Relaxed surfaces of HfZnGa (P-6m2)

Miller indices refer to the conventional cell with roughly a = 4.3 Å, c = 3.2 Å. A slab's termination, or an adsorbate's site, needn't be the most stable one. Unless it was free, the lattice is the bulk crystal's, which may come from another functional.

A (11-20) slab (7 Ga, 7 Hf and 7 Zn atoms), relaxed in r2SCAN:
21
Lattice="3.1734 0 0 0 7.3657 0 0 0 27.7577" pbc="T T F"
Zn 1.587 1.323 7.272
Ga 1.587 6.048 7.357
Hf 0 3.704 7.627
Hf 0 7.36 9.506
Ga 1.587 2.433 9.616
Zn 1.587 4.922 9.645
Zn 1.587 1.219 11.727
Ga 1.587 6.149 11.737
Hf 0 3.675 11.78
Hf 0 0.001 13.879
Ga 1.587 2.44 13.879
Zn 1.587 4.915 13.879
Zn 1.587 1.219 16.031
Hf 0 3.675 15.978
Ga 1.587 6.149 16.021
Ga 1.587 2.433 18.141
Zn 1.587 4.922 18.113
Hf 0 7.36 18.252
Hf 0 3.704 20.13
Ga 1.587 6.048 20.401
Zn 1.587 1.323 20.485

A (10-11) slab (7 Ga, 7 Hf and 7 Zn atoms), relaxed in r2SCAN with the first 9 atoms held:
21
Lattice="4.2526 0 0 2.1263 4.8615 0 0 0 30.2257" pbc="T T F"
Zn 2.126 4.249 12.308
Hf 2.126 1.353 12.709
Ga 4.253 3.319 13.109
Zn 4.253 1.459 14.712
Hf 2.126 3.425 15.113
Ga 2.126 0.529 15.514
Zn 4.253 3.53 17.116
Hf 4.253 0.635 17.517
Ga 2.126 2.601 17.918
Zn 2.126 0.336 7.583
Hf 4.253 2.016 8.016
Ga 2.126 3.962 8.043
Zn 2.126 2.283 9.959
Hf 4.253 4.181 10.256
Ga 4.253 1.275 10.737
Zn 2.126 0.729 19.485
Hf 4.253 2.734 19.918
Ga 2.126 4.672 20.361
Zn 2.126 2.718 21.953
Hf 4.253 4.787 22.264
Ga 4.253 1.643 22.699

A (10-10) slab (4 Ga, 4 Hf and 4 Zn atoms), relaxed in r2SCAN with the first 4 atoms held:
12
Lattice="3.1734 0 0 0 4.2526 0 0 0 28.5037" pbc="T T F"
Hf 0 0 12.41
Zn 1.587 2.126 13.638
Ga 1.587 0 14.866
Hf 0 2.126 16.093
Ga 1.587 0 7.459
Hf 0 2.126 8.621
Zn 1.587 0 9.937
Ga 1.587 2.126 11.155
Zn 1.587 0 17.345
Ga 1.587 2.126 18.592
Hf 0 0 19.847
Zn 1.587 2.126 21.152

A (21-30) slab (10 Ga, 10 Hf and 10 Zn atoms), relaxed in r2SCAN with the first 12 atoms held:
30
Lattice="3.1734 0 0 0 11.2512 0 0 0 28.4558" pbc="T T F"
Ga 1.587 0 11.676
Hf 0 8.84 12.14
Zn 1.587 6.429 12.604
Ga 1.587 4.018 13.068
Hf 0 1.607 13.532
Zn 1.587 10.448 13.996
Ga 1.587 8.037 14.46
Hf 0 5.626 14.924
Zn 1.587 3.215 15.388
Ga 1.587 0.804 15.852
Hf 0 9.644 16.316
Zn 1.587 7.233 16.78
Ga 1.587 10.394 7.467
Hf 0 8.117 8.094
Zn 1.587 5.709 8.169
Ga 1.587 3.123 8.769
Hf 0 0.787 9.3
Zn 1.587 9.65 9.867
Ga 1.587 7.199 10.286
Hf 0 4.8 10.618
Zn 1.587 2.418 11.187
Ga 1.587 4.807 17.286
Hf 0 2.45 17.865
Zn 1.587 0.028 18.156
Ga 1.587 8.833 18.605
Hf 0 6.455 19.101
Zn 1.587 4.128 19.778
Ga 1.587 1.503 20.226
Hf 0 10.374 20.364
Zn 1.587 8.031 21.034
